Relaxed structures: amorphous SiO2/HfO2 with an oxide layer of 75% La and 25% Sr

Each slab has the added oxide between SiO2 below and HfO2 above. Learned potentials melted, quenched and relaxed it. DFT then relaxed only its middle, for up to 12 steps.

A slab (Hf24La6O107Si24Sr2), relaxed in r2SCAN:
163
Lattice="10.5 0 0 0 10.5 0 0 0 29" pbc="T T F"
O 1.267 0.123 5.023
O 0.49 7.967 5.128
O 6.557 0.323 5.217
O 2.345 2.781 5.195
O 3.813 0.568 5.335
O 9.202 10.196 5.264
O 9.549 5.747 5.516
O 5.148 8.707 5.624
Si 0.176 9.542 5.595
Si 2.338 1.19 5.652
O 1.743 5.409 5.68
O 7.135 4.186 5.841
O 4.388 4.452 5.908
Si 0.481 6.482 5.913
O 7.004 6.656 5.937
Si 5.132 10.328 5.88
Si 2.765 4.144 6.05
Si 7.849 10.387 6.148
Si 8.097 5.47 6.217
Si 6.256 7.944 6.555
Si 5.749 4.013 6.731
O 7.51 8.94 6.819
O 1.971 1.234 7.236
O 0.181 9.492 7.209
O 5.652 2.505 7.285
O 7.8 0.941 7.41
O 5.297 0.058 7.506
O 0.517 6.892 7.487
O 2.685 3.723 7.62
O 8.501 5.274 7.792
O 5.387 7.601 7.886
Si 6.307 1.23 8.057
O 5.978 4.854 8.122
Si 0.326 8.301 8.277
Si 2.272 2.344 8.366
O 3.08 6.621 8.834
Si 7.393 4.934 8.933
O 0.848 2.911 9.079
Si 4.358 7.653 9.103
O 9.444 7.905 9.076
O 3.572 2.249 9.361
O 1.379 8.595 9.405
O 3.85 9.14 9.549
O 6.459 1.314 9.657
O 7.829 3.536 9.661
O 10.245 5.311 9.759
O 1.851 0.613 9.976
O 7.698 6.115 10.01
Si 9.252 6.633 10.044
Si 0.11 3.819 10.133
Si 2.38 9.647 10.11
Si 3.273 6.037 10.362
O 4.748 6.795 10.483
Si 6.834 2.598 10.612
O 3.076 4.47 10.56
Si 3.92 3.069 10.717
O 5.484 3.494 10.717
O 2.238 6.68 11.425
O 9.681 7.086 11.496
O 10.376 3.254 11.56
O 2.266 9.305 11.764
O 7.433 2.292 12.044
O 3.53 2.398 12.114
Sr 1.306 1.325 12.299
Si 2.217 7.854 12.521
Si 9.845 7.006 13.087
O 0.843 7.7 13.391
O 3.577 7.824 13.45
La 8.783 3.351 13.622
O 9.869 5.5 13.696
O 8.672 7.828 13.748
O 5.333 5.537 13.844
O 9.957 1.512 14.123
O 2.763 5.484 14.147
Si 4.059 6.426 14.281
O 1.931 2.389 14.443
La 3.946 3.291 14.417
Sr 8.893 9.844 14.96
O 6.695 8.983 15.219
La 7.154 6.577 15.275
La 4.691 9.533 15.31
O 7.75 4.122 15.723
La 0.915 5.647 15.654
O 4.52 7.089 15.711
O 1.049 10.253 15.658
Hf 0.648 1.791 15.8
O 4.069 1.008 16.316
O 10.348 3.609 16.309
O 3.086 4.14 16.343
O 1.743 7.767 16.252
O 9.259 6.962 16.384
O 9.327 1.133 16.677
Si 1.117 9.127 16.781
Hf 8.668 3.69 17.459
O 10.269 9.084 17.715
O 6.971 6.3 17.817
O 4.81 9.34 17.8
O 1.832 1.978 17.903
O 7.275 2.122 18.034
La 3.565 7.264 17.982
O 2.163 9.524 18.019
O 1.713 5.6 18.067
Hf 3.65 0.583 18.214
Hf 3.018 3.899 18.225
Hf 8.708 7.399 18.223
O 7.681 9.26 18.202
Hf 8.688 0.565 18.444
O 9.442 5.288 18.621
O 4.371 2.495 18.753
O 4.454 5.167 18.793
O 9.641 2.551 18.939
Hf 6.162 5.848 19.627
Hf 6.086 9.184 19.552
Hf 0.829 1.976 19.711
Hf 6.131 2.144 19.679
Hf 0.629 5.786 19.698
O 10.102 7.544 19.732
Hf 0.9 9.145 19.7
O 10.157 0.238 19.803
O 4.971 0.369 19.781
O 4.977 7.542 19.791
O 1.76 3.879 20.047
O 2.192 0.412 20.139
O 7.006 3.984 20.083
O 2.066 7.421 20.098
O 7.472 7.43 20.143
O 7.418 0.524 20.155
O 0.928 2.19 21.791
O 6.174 2.195 21.797
O 0.92 5.693 21.795
O 6.172 5.689 21.782
O 0.921 9.184 21.797
O 6.175 9.185 21.79
O 3.452 2.188 21.99
O 8.701 2.192 21.985
O 3.446 5.689 21.983
O 8.699 5.692 21.994
O 3.449 9.187 21.985
O 8.7 9.193 21.998
Hf 2.337 0.438 22.276
Hf 7.588 0.442 22.28
Hf 2.336 3.938 22.274
Hf 7.585 3.942 22.275
Hf 2.331 7.439 22.279
Hf 7.587 7.441 22.275
Hf 4.92 2.189 23.379
Hf 10.172 2.191 23.374
Hf 4.922 5.688 23.367
Hf 10.17 5.691 23.382
Hf 4.92 9.186 23.372
Hf 10.172 9.19 23.384
O 0.965 0.441 23.747
O 6.214 0.438 23.748
O 0.965 3.942 23.747
O 6.214 3.946 23.747
O 6.213 7.435 23.743
O 3.774 0.437 23.803
O 9.025 0.447 23.808
O 3.774 3.94 23.8
O 9.023 3.939 23.804
O 0.964 7.441 23.757
O 3.773 7.439 23.799
O 9.022 7.442 23.809

A slab (Hf24La6O107Si24Sr2), relaxed in r2SCAN:
163
Lattice="10.5 0 0 0 10.5 0 0 0 30" pbc="T T F"
O 7.506 3.908 5.39
O 5.923 6.235 5.58
O 10.264 2.8 5.667
Si 8.931 3.667 6.176
O 4.933 3.802 6.223
Si 6.281 4.722 6.151
O 3.517 6.931 6.209
O 5.306 8.948 6.222
O 1.143 0.468 6.298
O 2.437 2.69 6.304
Si 5.055 7.336 6.445
O 4.754 1.205 6.515
O 9.44 5.187 6.486
Si 0.943 2.064 6.583
O 1.452 8.335 6.704
Si 3.985 2.627 6.852
O 1.377 5.684 7.029
Si 2.263 7.018 7.212
Si 4.836 10.209 7.18
Si 1.723 9.815 7.282
O 8.547 2.899 7.559
O 6.855 5.044 7.64
O 3.308 9.922 7.608
Si 10.419 5.594 7.707
O 5.298 7.05 8.033
O 0.447 2.175 8.152
O 3.798 2.827 8.457
O 10.167 6.987 8.484
O 5.816 10.239 8.486
Si 6.586 6.3 8.625
Si 9.658 3 8.737
O 7.691 7.498 8.69
O 1.031 9.946 8.704
O 2.628 7.058 8.792
O 10.247 4.505 8.89
Si 9.012 7.167 9.622
Si 3.283 2.639 10.004
Si 6.348 9.887 10.019
O 8.931 2.652 10.105
O 6.033 5.803 10.083
Si 1.493 10.437 10.146
O 2.496 1.212 10.165
Si 2.569 7.534 10.345
O 7.864 10.43 10.39
O 8.652 5.955 10.586
O 6.418 8.375 10.643
O 9.475 8.411 10.589
O 2.422 3.852 10.698
O 2.093 9.04 10.749
O 0.079 0.355 10.808
O 5.197 0.037 10.925
O 4.674 2.574 10.868
O 4.059 7.44 10.902
O 1.705 6.395 11.14
Si 5.58 7.07 11.062
Si 9.265 9.95 11.089
La 7.359 3.711 11.385
Si 2.254 5.016 11.849
Si 5.083 1.327 11.873
O 5.974 6.528 12.527
O 6.454 1.696 12.583
O 3.659 5.295 12.578
O 9.421 9.851 12.737
Sr 9.417 6.701 12.785
O 3.844 1.127 12.917
O 1.163 4.753 13.048
O 8.646 4.227 13.12
Si 5.041 5.458 13.435
O 10.371 1.774 13.528
O 5.754 4.045 13.517
Si 10.49 0.184 13.71
O 1.578 10.241 13.691
O 4.135 9.113 13.799
Si 3.246 10.412 13.903
Hf 9.451 3.212 14.524
O 0.719 6.968 14.534
Si 1.168 5.422 14.602
O 8.125 7.276 14.72
O 4.958 6.206 14.845
La 5.502 2.172 15.003
La 6.032 8.38 15.114
O 9.955 10.368 15.241
O 3.398 0.646 15.362
O 10.342 4.769 15.359
O 2.431 4.979 15.44
O 6.553 0.167 15.492
O 8.12 2.306 15.65
Hf 8.305 0.351 16.342
La 9.569 7.128 16.329
La 1.567 0.351 16.693
O 0.739 2.467 16.893
La 3.966 5.745 16.868
O 7.923 8.847 16.949
O 4.808 3.14 17.025
O 4.816 7.934 17.172
O 0.476 8.849 17.384
O 8.718 0.441 18.287
Hf 1.016 3.563 18.468
O 10.079 4.981 18.469
O 5.713 5.188 18.594
O 2.814 4.402 18.714
O 2.609 7.183 18.68
O 5.911 10.06 18.732
O 2.686 9.854 18.755
Hf 4.976 3.338 18.952
Hf 4.478 8.536 19
Hf 7.884 9.099 18.952
Hf 1.044 8.447 19.221
O 9.401 7.716 19.32
O 6.522 7.719 19.53
O 1.12 1.884 19.578
O 6.622 2.377 19.641
O 4.075 1.796 19.945
Sr 9.179 1.681 20.306
Hf 2.68 5.831 20.301
Hf 9.761 5.854 20.258
Hf 2.491 0.621 20.362
Hf 5.874 0.678 20.36
Hf 6.06 5.988 20.357
O 4.283 7.1 20.495
O 0.972 6.967 20.611
O 0.814 4.472 20.728
O 7.902 5.046 20.746
O 4.424 4.557 20.804
O 0.913 9.817 20.752
O 4.27 9.879 20.843
O 7.706 10.156 20.76
O 2.578 0.596 22.468
O 6.078 0.6 22.468
O 9.579 0.595 22.469
O 2.576 5.843 22.451
O 6.074 5.847 22.451
O 9.58 5.844 22.455
O 2.577 3.314 22.652
O 6.079 3.318 22.654
O 9.581 3.314 22.65
O 2.577 8.569 22.659
O 6.079 8.572 22.662
O 9.577 8.568 22.659
Hf 0.83 4.431 22.933
Hf 4.327 4.43 22.933
Hf 7.831 4.43 22.931
Hf 4.328 9.682 22.95
Hf 0.828 9.683 22.95
Hf 7.829 9.684 22.952
Hf 2.578 1.846 24.05
Hf 6.079 1.848 24.049
Hf 9.58 1.848 24.049
Hf 2.576 7.089 24.041
Hf 6.077 7.09 24.041
Hf 9.577 7.092 24.042
O 0.831 0.549 24.426
O 4.329 0.548 24.425
O 7.829 0.551 24.427
O 0.831 5.794 24.41
O 4.326 5.793 24.409
O 7.826 5.796 24.404
O 0.828 2.993 24.468
O 4.327 2.991 24.466
O 7.831 2.993 24.464
O 0.826 8.236 24.472
O 4.326 8.234 24.47
O 7.828 8.236 24.474

A slab (Hf24La6O107Si24Sr2), relaxed in r2SCAN:
163
Lattice="10.5 0 0 0 10.5 0 0 0 29" pbc="T T F"
O 0.204 5.249 5.044
O 2.096 7.242 5.177
O 9.776 2.42 5.299
O 7.091 1.838 5.444
O 10 7.893 5.399
O 7.37 8.236 5.382
O 4.869 7.239 5.513
O 8.949 10.359 5.508
Si 0.604 6.722 5.665
Si 8.625 1.405 5.931
Si 10.411 3.842 5.881
O 4.255 3.054 6.049
Si 3.409 7.758 6.022
Si 8.78 8.806 5.981
O 3.461 9.398 6.046
Si 6.324 7.329 6.235
Si 5.748 2.313 6.332
O 7.015 5.874 6.424
O 1.421 3.504 6.464
O 9.135 4.276 6.794
O 5.224 0.851 6.853
O 2.651 1.291 7.04
Si 2.862 2.906 6.971
Si 3.783 0.12 7.078
O 6.499 3.457 7.204
Si 7.624 4.631 7.248
O 0.657 6.54 7.282
O 3.221 7.095 7.5
O 8.755 1.414 7.574
O 8.639 8.682 7.629
O 6.136 8.044 7.698
Si 1.826 6.92 8.323
O 3.176 3.6 8.429
O 3.758 9.966 8.539
Si 7.291 8.768 8.589
O 7.843 4.937 8.812
O 7.026 10.352 8.836
O 1.476 8.395 8.92
Si 8.146 1.055 9.047
O 1.707 5.661 9.377
Si 2.54 9.541 9.561
O 7.723 2.471 9.813
Si 2.479 4.202 9.774
O 1.795 0.421 9.918
O 9.324 0.374 9.887
O 7.709 7.987 9.909
Sr 9.808 6.992 9.979
Si 7.602 4.078 10.18
O 1.511 3.033 10.406
O 6.212 4.562 10.784
O 3.604 4.681 10.774
O 3.002 8.699 10.845
Si 1.557 1.526 11.104
O 8.753 4.731 11.191
O 4.958 2.46 11.257
O 5.472 7.865 11.439
O 4.813 10.423 11.409
Si 9.617 10.385 11.424
O 10.013 8.832 11.476
Si 4.88 4.064 11.592
Si 4.336 8.898 11.756
O 0.221 1.036 11.887
Si 4.387 1.279 12.191
O 2.748 1.444 12.199
O 8.27 0.004 12.339
La 7.487 8.194 12.359
Si 8.891 4.678 12.886
O 4.738 4.363 13.11
O 10.274 4.04 13.289
O 3.96 8.903 13.347
O 8.733 6.267 13.441
O 7.594 3.953 13.491
O 5.028 1.256 13.659
La 7.561 1.705 13.899
O 6.179 7.45 14.171
Si 4.723 8.053 14.53
O 3.761 6.789 14.844
O 9.607 1.53 14.954
Sr 5.764 5.133 14.953
O 0.207 6.362 15.059
Si 9.126 6.7 15.058
O 8.848 8.297 15.225
La 0.515 3.313 15.405
Hf 2.022 6.726 15.824
O 5.004 9.048 15.767
La 0.005 10.165 15.758
La 4.386 0.759 15.882
O 6.66 1.58 15.942
O 1.885 1.435 16.125
O 2.198 4.792 16.206
O 8.228 5.863 16.151
O 1.867 8.69 16.164
La 7.14 8.594 17.157
O 8.639 10.498 17.492
O 8.579 3.266 17.717
O 6.067 6.527 17.702
O 3.245 6.802 17.748
O 5.902 0.019 17.814
O 6.029 3.417 17.791
O 0.814 6.73 17.803
Hf 7.326 1.589 17.933
O 3.338 3.166 17.94
O 0.772 3.281 17.915
O 3.282 10.329 17.919
O 0.737 10.272 18.018
Hf 7.345 4.942 18.065
Hf 2.153 8.607 18.236
Hf 2.083 1.546 18.263
Hf 2.223 4.91 18.259
O 8.908 8.334 18.974
O 8.899 5.203 19.313
Hf 4.83 6.815 19.343
Hf 9.761 10.217 19.346
Hf 4.768 3.237 19.42
Hf 9.901 3.243 19.375
Hf 10.126 6.811 19.422
Hf 4.751 10.267 19.442
O 8.793 1.498 19.54
O 3.712 5.057 19.615
O 3.612 8.498 19.624
O 3.602 1.504 19.731
O 6.163 1.606 19.789
O 6.237 5.029 19.837
O 6.098 8.519 19.762
O 0.804 1.587 19.86
O 0.898 5.014 19.862
O 0.857 8.514 19.867
O 4.982 3.287 21.506
O 10.232 3.285 21.5
O 4.982 6.785 21.502
O 10.231 6.792 21.502
O 4.982 10.286 21.504
O 10.233 10.287 21.503
O 2.26 3.289 21.699
O 7.509 3.283 21.699
O 2.26 6.792 21.695
O 7.51 6.787 21.701
O 2.261 10.29 21.697
O 7.511 10.284 21.703
Hf 1.146 1.54 21.985
Hf 6.395 1.533 21.989
Hf 1.146 5.041 21.983
Hf 6.396 5.035 21.988
Hf 1.143 8.541 21.983
Hf 6.395 8.536 21.988
Hf 3.732 3.288 23.09
Hf 8.983 3.285 23.086
Hf 3.73 6.789 23.086
Hf 8.982 6.788 23.089
Hf 3.729 10.287 23.089
Hf 8.983 10.285 23.091
O 2.584 1.54 23.515
O 5.026 1.536 23.462
O 7.836 1.536 23.516
O 10.277 1.539 23.459
O 2.586 5.041 23.51
O 5.028 5.04 23.462
O 7.838 5.035 23.511
O 10.278 5.04 23.456
O 2.579 8.54 23.513
O 5.021 8.536 23.456
O 7.831 8.537 23.521
O 10.274 8.541 23.458

A slab (Hf24La6O107Si24Sr2), relaxed in r2SCAN:
163
Lattice="10.5 0 0 0 10.5 0 0 0 29" pbc="T T F"
O 7.592 0.254 5.149
O 5.003 0.852 5.14
O 8.409 8.034 5.154
O 2.281 0.068 5.426
O 10.147 10.115 5.375
O 7.334 5.437 5.527
O 4.732 4.597 5.589
O 6.743 2.852 5.695
Si 8.635 9.6 5.677
Si 6.46 1.243 5.809
Si 3.574 0.929 5.938
O 3.147 2.494 5.893
O 2.041 4.934 5.863
O 9.927 5.965 5.96
Si 8.407 6.592 5.985
Si 6.264 4.363 6.144
Si 3.355 4.049 6.278
Si 0.918 10.482 6.324
Si 0.693 5.272 6.73
O 0.814 1.424 7.046
O 8.428 9.501 7.286
O 3.861 0.274 7.413
O 6.341 0.931 7.402
O 0.218 3.897 7.395
O 7.872 6.981 7.477
O 0.94 9.397 7.528
O 5.873 8.886 7.593
O 6.105 4.55 7.776
O 3.555 4.084 7.903
O 1.153 6.205 7.958
Si 7.405 8.448 7.981
Si 0.314 2.493 8.136
Si 5.293 10.36 8.054
O 9.287 2.164 8.529
Si 4.897 4.13 8.817
Si 0.592 9.381 9.103
O 5.352 2.692 9.45
O 1.238 2.506 9.454
Si 0.403 6.346 9.463
O 0.166 7.937 9.537
O 9.757 10.265 9.493
O 5.271 0.061 9.637
O 7.596 8.273 9.595
O 9.244 5.966 9.697
Si 9.062 1.201 9.766
O 4.767 5.205 10.01
O 1.838 9.787 10.031
O 7.536 1.113 10.239
Si 5.865 1.422 10.325
Si 8.204 7.017 10.483
O 1.094 5.672 10.705
O 7.04 5.996 11.022
O 9.932 1.668 11.084
Si 1.042 2.212 11.052
Si 5.471 5.678 11.437
O 2.245 1.246 11.543
Si 2.095 10.13 11.611
O 5.525 1.52 11.846
O 4.766 7.098 11.849
O 8.973 7.645 11.762
O 1.018 3.385 12.087
La 9.614 4.761 12.092
O 3.444 9.425 12.138
La 8.68 9.953 12.224
O 5.2 4.579 12.54
O 0.801 9.907 12.578
Sr 2.554 4.964 12.905
Si 3.865 8.012 12.866
O 8.064 3.154 13.141
O 6.734 9.657 13.193
O 2.562 7.274 13.336
O 0.223 5.485 13.745
La 5.69 2.477 13.831
Sr 0.356 7.816 13.823
O 7.108 7.024 13.943
O 4.753 8.314 14.235
Si 6.382 8.45 14.168
O 9.082 10.238 14.478
Si 8.627 3.136 14.66
O 10.198 2.846 14.812
O 3.08 1.978 14.901
La 0.847 0.659 14.987
O 8.333 4.63 15.32
O 7.651 2.076 15.381
O 2.384 4.544 15.485
O 5.726 0.671 15.697
O 9.678 7.113 15.7
O 6.906 8.707 15.748
Hf 7.749 6.475 15.787
Si 3.238 3.257 15.854
Hf 7.879 0.152 16.03
O 4.841 3.658 15.973
O 0.859 9.14 16.073
La 0.216 4.905 16.197
O 9.795 1.043 16.699
O 6.005 6.143 16.798
Hf 4.905 1.337 17.344
La 4.949 8.392 17.299
Hf 10.289 8.155 17.425
O 3.136 2.759 17.461
O 8.552 6.691 17.718
O 8.721 9.547 17.671
O 3.577 10.322 17.68
Hf 4.871 4.862 17.81
O 3.638 6.514 17.822
O 8.467 3.225 17.903
O 0.848 6.409 17.955
O 6.41 0.27 18.122
O 0.71 3.493 18.332
Hf 9.925 1.948 18.373
O 5.622 2.934 18.43
O 1.16 8.655 18.944
O 6.392 8.239 19.124
O 1.078 1.139 19.331
O 6.187 5.159 19.305
Hf 2.293 6.77 19.265
Hf 2.313 2.914 19.37
Hf 7.333 3.375 19.439
Hf 7.644 6.61 19.433
Hf 7.658 9.817 19.374
Hf 2.453 10.11 19.382
O 3.237 4.767 19.681
O 8.557 1.332 19.824
O 3.607 1.367 19.882
O 3.53 8.359 19.851
O 8.668 4.864 19.981
O 8.872 8.255 19.951
O 2.319 3.074 21.519
O 7.568 3.077 21.53
O 2.317 6.578 21.523
O 7.564 6.58 21.536
O 2.315 10.069 21.519
O 7.562 10.073 21.532
O 4.848 3.073 21.72
O 10.095 3.075 21.724
O 4.847 6.574 21.717
O 10.093 6.575 21.724
O 4.844 10.071 21.726
O 10.091 10.071 21.728
Hf 3.735 1.322 22.003
Hf 8.983 1.323 22.014
Hf 3.733 4.823 22.002
Hf 8.98 4.824 22.017
Hf 3.73 8.322 22.005
Hf 8.977 8.323 22.019
Hf 1.073 3.071 23.108
Hf 6.318 3.072 23.114
Hf 1.067 6.572 23.11
Hf 6.312 6.572 23.117
Hf 1.071 10.069 23.109
Hf 6.316 10.071 23.117
O 2.366 1.32 23.473
O 5.171 1.324 23.536
O 7.613 1.325 23.485
O 10.426 1.323 23.537
O 2.366 4.819 23.476
O 5.169 4.825 23.534
O 7.612 4.82 23.491
O 10.425 4.825 23.538
O 2.366 8.325 23.483
O 5.169 8.319 23.536
O 7.612 8.327 23.497
O 10.424 8.32 23.541

A slab (Hf24La6O107Si24Sr2), relaxed in r2SCAN:
163
Lattice="10.5 0 0 0 10.5 0 0 0 30" pbc="T T F"
O 1.678 7.81 5.443
O 2.26 10.498 5.675
O 1.025 2.388 5.885
O 1.518 5.007 5.94
O 9.948 6.637 5.908
O 4.038 8.484 6.095
O 7.526 5.428 6.214
Si 1.042 6.544 6.224
Si 2.509 8.99 6.201
O 3.497 2.172 6.541
Si 2.102 1.363 6.551
O 5.747 3.474 6.615
O 9.637 4.157 6.634
O 5.216 6.1 6.575
O 5.687 0.768 6.701
Si 0.705 3.779 6.66
Si 9.001 5.64 6.762
Si 6.244 4.941 7.061
Si 4.938 7.596 7.103
Si 4.978 2.168 7.155
O 6.199 8.6 7.375
O 1.365 6.654 7.823
O 2.074 9.091 7.753
Si 6.011 10.142 7.842
O 1.629 1.094 8.099
O 0.963 3.523 8.262
O 8.922 6.267 8.254
O 7.383 0.137 8.51
O 4.189 7.248 8.471
O 9.574 1.588 8.559
O 6.573 4.87 8.668
Si 1.471 7.997 8.749
O 4.911 2.234 8.798
Si 0.591 2.062 8.902
O 4.709 10.22 8.868
O 10.448 8.305 9.176
Si 8.236 1.189 9.378
O 7.466 2.616 9.499
Si 9.319 7.173 9.538
Si 4.622 1.015 9.816
Si 6.837 4.001 9.98
Si 3.884 7.3 10.106
O 2.333 7.799 10.1
O 8.046 7.861 10.202
O 0.832 2.068 10.485
O 3.23 1.014 10.599
O 10.01 6.103 10.594
O 5.414 3.735 10.693
O 3.908 5.834 10.917
O 5.725 0.82 10.988
O 8.333 0.812 10.968
O 7.773 4.798 11.025
O 4.764 8.266 11.033
Si 2.133 1.944 11.447
O 2.84 3.433 11.491
Si 4.176 4.343 11.499
Si 9.127 5.381 11.739
Si 7.029 1.134 11.906
La 6.883 7.896 12.098
O 9.975 4.226 12.513
O 1.886 1.059 12.736
O 6.89 2.525 12.72
La 3.725 10.067 12.848
O 8.658 6.454 12.853
O 7.011 10.391 12.964
O 4.755 4.295 13.061
O 4.588 1.597 13.493
Si 5.517 2.868 13.658
O 2.124 8.397 13.837
Si 0.011 4.332 14.046
O 5.304 7.891 13.994
O 1.13 5.487 14.331
O 7.987 8.552 14.325
Si 7.755 10.161 14.434
O 0.65 2.936 14.549
Sr 3.512 6.233 14.464
O 9.125 0.44 14.563
La 9.951 7.282 14.832
O 5.92 3.18 15.173
O 9.383 4.809 15.161
Si 2.295 9.018 15.311
O 3.429 10.154 15.26
Hf 0.218 1.257 15.528
O 6.637 10.23 15.595
Hf 6.267 8.026 15.737
O 0.874 9.625 15.914
O 5.301 6.26 16.299
O 2.552 7.793 16.364
La 7.109 4.622 16.518
O 7.961 7.101 16.545
O 9.547 2.315 16.61
La 4.81 0.635 16.945
O 1.671 1.871 16.916
La 0.588 4.158 16.977
O 10.494 7.03 17.11
O 5.132 8.653 17.235
Hf 1.224 8.426 17.875
O 9.297 4.916 18.307
O 3.316 5.32 18.27
Hf 4.647 6.924 18.26
O 6.517 3.471 18.407
O 0.088 10.244 18.437
O 2.979 10.332 18.437
O 6.416 0.319 18.5
Hf 8.754 6.907 18.469
Sr 8.328 1.741 18.595
O 6.643 6.157 18.664
Hf 1.626 1.342 18.862
O 2.732 7.811 19.081
O 0.256 2.823 19.156
O 8.124 8.569 19.426
O 3.017 2.603 19.503
O 0.012 7.763 19.481
O 5.09 8.252 19.902
Hf 3.072 4.469 20.044
Hf 6.752 4.58 20.041
Hf 6.538 9.707 20.082
Hf 9.893 4.278 20.246
Hf 3.373 9.388 20.208
Hf 9.909 9.508 20.197
O 8.254 3.224 20.463
O 1.379 0.035 20.623
O 1.287 5.204 20.604
O 4.856 5.276 20.601
O 8.435 5.8 20.581
O 4.806 0.219 20.701
O 8.347 0.257 20.659
O 3.092 4.302 22.308
O 6.594 4.302 22.309
O 10.094 4.303 22.311
O 3.094 9.552 22.297
O 6.591 9.554 22.297
O 10.094 9.557 22.295
O 3.093 1.578 22.491
O 6.593 1.578 22.495
O 10.093 1.583 22.493
O 3.094 6.826 22.503
O 6.594 6.826 22.501
O 10.094 6.829 22.491
Hf 1.342 0.464 22.779
Hf 4.842 0.462 22.777
Hf 8.343 0.465 22.778
Hf 1.342 5.711 22.792
Hf 4.843 5.712 22.793
Hf 8.344 5.711 22.793
Hf 3.093 3.044 23.887
Hf 6.593 3.044 23.889
Hf 10.094 3.045 23.891
Hf 3.094 8.3 23.884
Hf 6.594 8.301 23.884
Hf 10.094 8.299 23.878
O 1.342 9.59 24.25
O 8.34 9.59 24.247
O 1.343 1.895 24.31
O 4.841 1.895 24.308
O 8.343 1.895 24.311
O 1.344 4.338 24.264
O 4.842 4.337 24.262
O 8.342 4.337 24.265
O 1.339 7.15 24.313
O 4.844 7.15 24.316
O 8.347 7.151 24.313
O 4.841 9.591 24.251

A slab (Hf24La6O107Si24Sr2), relaxed in r2SCAN:
163
Lattice="10.5 0 0 0 10.5 0 0 0 30" pbc="T T F"
O 5.72 2.302 5.516
O 0.426 2.668 5.451
O 3.056 2.138 5.573
O 8.345 2.953 5.604
O 6.562 4.777 6.082
Si 6.883 3.196 6.211
Si 9.728 3.36 6.311
Si 4.426 1.811 6.364
Si 1.737 2.535 6.407
O 10.031 4.957 6.437
O 4.343 6.039 6.406
O 3.531 8.483 6.484
O 1.696 6.511 6.585
O 4.562 0.267 6.74
Si 3.181 6.99 6.986
Si 5.746 5.693 7.131
O 1.871 3.975 7.175
Si 0.891 5.282 7.277
O 1.403 1.349 7.483
O 6.633 6.939 7.619
Si 4.098 9.515 7.607
O 4.299 2.592 7.787
O 6.863 2.815 7.806
O 9.836 2.84 7.866
O 9.449 0.381 8.341
Si 0.095 1.511 8.438
O 5.412 4.876 8.492
O 5.341 8.984 8.496
Si 5.512 3.273 8.606
O 3.284 7.019 8.621
O 7.892 8.933 8.668
O 0.522 5.616 8.815
Si 6.588 8.017 8.823
O 2.936 9.624 8.759
Si 8.478 10.204 9.49
Si 2.649 8.24 9.61
O 1.054 8.008 9.714
O 0.472 1.827 9.939
O 7.216 0.606 10.021
Si 0.327 6.577 10.117
O 5.398 3.138 10.172
O 6.637 7.271 10.25
O 9.247 6.687 10.344
Sr 3.382 4.891 10.559
O 7.409 4.83 10.848
O 9.32 9.812 10.849
O 3.412 7.916 11.018
Si 7.809 6.407 11.066
O 2.413 0.673 11.165
Si 1.244 1.794 11.338
O 1.19 5.926 11.3
Si 6.322 3.783 11.435
O 4.891 1.022 11.47
Si 6.532 0.962 11.491
O 1.753 3.263 11.716
O 7.061 2.442 11.93
Si 3.582 0.615 12.285
O 5.177 4.466 12.312
Si 9.98 10.019 12.317
O 0.181 1.045 12.372
O 7.887 6.827 12.578
O 0.654 8.895 12.579
O 6.899 10.392 12.604
Si 3.732 8.057 12.659
O 3.762 9.652 12.947
O 5.018 7.313 13.185
O 2.945 1.569 13.444
La 1.185 4.906 13.395
O 2.467 7.396 13.519
O 9.215 9.997 13.734
La 7.036 8.553 13.843
Si 1.153 8.279 14.035
O 10.42 3.33 14.342
O 7.821 3.974 14.341
O 0.194 7.071 14.64
La 5.797 4.891 14.689
O 4.969 2.294 14.799
Si 3.358 2.382 14.835
O 2.927 3.984 14.814
La 0.241 0.961 14.943
O 1.509 9.39 15.136
Si 9.069 3.607 15.265
O 7.541 6.963 15.594
O 8.919 2.108 15.949
O 2.475 1.601 15.976
La 6.597 1.455 16.144
O 6.12 9.329 16.129
O 9.508 4.789 16.327
Hf 9.484 6.996 16.319
O 6.314 3.671 16.593
O 9.407 8.949 16.691
O 5.113 6.047 16.954
Hf 6.337 7.611 17.094
Sr 2.555 4.874 17.442
La 2.81 10.193 17.537
O 0.243 6.505 17.866
O 4.794 0.919 18.079
O 7.931 6.192 18.07
O 4.6 8.62 18.324
O 7.663 0.676 18.357
O 0.712 3.587 18.365
Hf 6.112 4.579 18.352
O 7.952 3.541 18.514
O 4.327 3.681 18.463
O 7.52 8.639 18.53
O 0.832 9.173 18.529
Hf 9.583 4.771 18.622
Hf 9.37 9.804 18.557
Hf 6.029 10.109 19.009
O 2.471 1.164 19.311
O 2.58 6.416 19.345
O 9.835 1.043 19.531
O 5.925 6.304 19.627
Hf 4.255 2.262 19.835
Hf 0.904 7.54 19.754
Hf 7.878 2.148 19.94
Hf 0.93 2.346 19.921
Hf 7.809 7.214 19.991
Hf 4.19 7.454 19.964
O 9.602 6.184 20.116
O 6.144 3.513 20.294
O 9.417 8.716 20.277
O 6.042 1.028 20.369
O 9.573 3.468 20.424
O 2.597 8.69 20.441
O 2.603 3.414 20.493
O 6.01 8.704 20.506
O 7.819 7.549 22.048
O 0.813 7.554 22.046
O 4.314 7.554 22.046
O 0.813 2.302 22.056
O 4.316 2.302 22.053
O 7.823 2.3 22.056
O 0.811 4.828 22.248
O 4.313 4.827 22.249
O 7.816 4.827 22.249
O 0.813 10.081 22.24
O 4.317 10.081 22.242
O 7.816 10.077 22.237
Hf 2.561 3.713 22.539
Hf 6.064 3.715 22.54
Hf 9.563 3.709 22.543
Hf 2.563 8.966 22.526
Hf 6.065 8.963 22.53
Hf 9.564 8.96 22.526
Hf 0.813 1.045 23.636
Hf 4.316 1.049 23.635
Hf 7.817 1.042 23.635
Hf 0.812 6.301 23.632
Hf 4.311 6.303 23.633
Hf 7.814 6.299 23.635
O 2.566 2.34 24.01
O 6.063 2.341 24.01
O 9.565 2.337 24.018
O 2.56 7.594 23.998
O 6.06 7.595 24.004
O 9.564 7.592 24.004
O 2.561 5.152 24.063
O 6.064 5.155 24.062
O 9.562 5.151 24.065
O 2.564 10.399 24.055
O 6.069 10.399 24.058
O 9.562 10.394 24.056
